Relaxed point defects in ScNbSi (Pnma)

Each is one defect in a periodic cell, named by the atoms that it adds and removes. Nearby atoms may have rearranged, and its site needn't be the most stable one. Unless it was free, the lattice is the bulk crystal's, which may come from another functional.

One Sc vacancy (Nb16Sc15Si16, net moment 7 μB), relaxed in r2SCAN:
47
Lattice="-7.0362 -7.3781 0 7.0362 0 8.4733 14.0724 14.7563 16.9466" pbc="T T T"
Nb -4.483 -4.703 0.544
Nb -0.834 -0.923 3.684
Nb 0.906 -2.797 4.747
Nb 0.98 0.922 4.705
Si -1.749 -6.456 5.43
Si -1.725 -2.746 5.397
Sc 3.228 -0.955 5.699
Sc 3.228 2.799 5.699
Sc -0.307 -4.605 7.029
Sc -0.298 -0.924 7.019
Si 1.765 -2.81 7.347
Si 1.767 0.922 7.277
Nb 4.413 0.922 8.02
Nb 2.616 -0.895 8.966
Nb 2.616 2.739 8.966
Si 5.268 -0.975 9.651
Si 5.268 2.82 9.651
Sc 7.339 4.666 9.908
Sc 3.848 -2.757 11.286
Sc 3.823 0.922 11.26
Si 8.787 6.467 11.535
Si 8.853 2.814 11.608
Nb 6.203 2.768 12.157
Nb 7.943 4.641 13.221
Nb 7.925 8.3 13.191
Si 5.345 0.922 13.828
Si 5.311 4.59 13.87
Sc 10.277 6.465 14.134
Sc 10.277 10.136 14.134
Sc 6.738 2.769 15.492
Sc 6.729 6.449 15.503
Si 8.835 8.3 15.687
Si 8.801 4.655 15.82
Nb 11.422 4.635 16.45
Nb 11.413 8.3 16.449
Nb 11.422 11.966 16.45
Nb 9.589 6.548 17.49
Si 12.265 6.461 18.105
Si 12.265 10.139 18.105
Sc 14.362 8.3 18.371
Sc 14.375 11.935 18.381
Sc 10.884 4.601 19.76
Sc 10.894 8.3 19.797
Si 15.824 10.134 20.008
Si 15.889 13.787 20.081
Nb 13.171 6.463 20.687
Nb 13.171 10.137 20.687

One Nb vacancy (Nb15Sc16Si16, net moment 9.3 μB), relaxed in r2SCAN:
47
Lattice="-7.0362 -7.3781 0 7.0362 0 8.4733 14.0724 14.7563 16.9466" pbc="T T T"
Nb -4.408 -4.629 0.513
Nb -0.808 -0.914 3.764
Nb 0.909 -2.839 4.733
Si -1.785 -6.456 5.398
Si -1.747 -2.759 5.388
Sc 3.165 -0.92 5.674
Sc 3.165 2.764 5.674
Sc -0.325 -4.621 7.046
Sc -0.306 -0.899 7.009
Si 1.77 -2.775 7.312
Si 1.775 0.922 7.388
Nb 4.417 0.922 8.003
Nb 4.425 4.598 7.963
Nb 2.639 -0.935 8.977
Si 5.266 -0.945 9.694
Si 5.266 2.789 9.694
Sc 7.354 0.922 9.93
Sc 7.351 4.614 9.902
Sc 3.815 -2.775 11.288
Sc 3.851 0.922 11.289
Si 8.784 6.479 11.525
Si 8.771 2.805 11.555
Nb 6.228 2.758 12.237
Nb 7.945 4.683 13.206
Si 5.275 0.922 13.839
Si 5.289 4.604 13.862
Sc 10.237 6.465 14.153
Sc 10.237 10.135 14.153
Sc 6.73 2.743 15.482
Sc 6.712 6.465 15.52
Si 8.807 4.62 15.785
Si 8.79 8.3 15.791
Nb 11.468 8.3 16.437
Nb 11.461 12.003 16.436
Nb 9.676 2.78 17.451
Nb 9.664 6.474 17.46
Si 12.316 6.437 18.084
Si 12.316 10.163 18.084
Sc 14.367 8.3 18.366
Sc 14.387 11.987 18.376
Sc 10.94 8.3 19.682
Sc 10.851 4.62 19.761
Si 15.82 10.122 19.998
Si 15.807 13.796 20.028
Nb 13.164 6.45 20.674
Nb 13.164 10.151 20.674
Nb 14.949 8.3 21.683

One Si vacancy (Nb16Sc16Si15, net moment 8.5 μB), relaxed in r2SCAN:
47
Lattice="-7.0362 -7.3781 0 7.0362 0 8.4733 14.0724 14.7563 16.9466" pbc="T T T"
Nb 0.918 -2.766 4.725
Nb 0.938 0.922 4.787
Si -1.777 -6.456 5.36
Si -1.73 -2.747 5.391
Sc 3.243 -0.971 5.633
Sc 3.243 2.816 5.633
Sc -0.325 -4.604 7.043
Sc -0.348 -0.953 7.048
Si 1.762 -2.735 7.298
Nb 4.423 0.922 7.951
Nb 4.395 4.587 7.981
Nb 2.617 -0.812 8.897
Nb 2.617 2.657 8.897
Nb 2.612 -4.608 8.967
Si 5.242 -0.906 9.647
Si 5.242 2.75 9.647
Sc 7.355 0.922 9.916
Sc 7.358 4.618 9.897
Sc 3.831 -2.748 11.274
Sc 3.828 0.922 11.274
Si 8.801 2.754 11.548
Si 8.791 6.462 11.526
Nb 6.175 -0.882 12.224
Nb 6.175 2.726 12.224
Nb 6.148 6.446 12.209
Nb 7.954 4.611 13.198
Nb 7.932 8.3 13.213
Si 5.314 0.922 13.917
Si 5.307 4.592 13.865
Sc 10.243 6.46 14.147
Sc 10.243 10.141 14.147
Sc 6.688 2.798 15.521
Sc 6.711 6.449 15.516
Si 8.798 4.58 15.772
Si 8.793 8.3 15.788
Nb 11.456 8.3 16.459
Nb 9.648 6.453 17.441
Si 12.287 6.431 18.114
Si 12.287 10.17 18.114
Sc 14.339 8.3 18.444
Sc 14.394 11.983 18.37
Sc 10.867 4.593 19.748
Sc 10.88 8.3 19.745
Si 15.827 10.139 20
Si 15.837 13.847 20.021
Nb 13.185 10.155 20.682
Nb 18.467 12.014 24.928
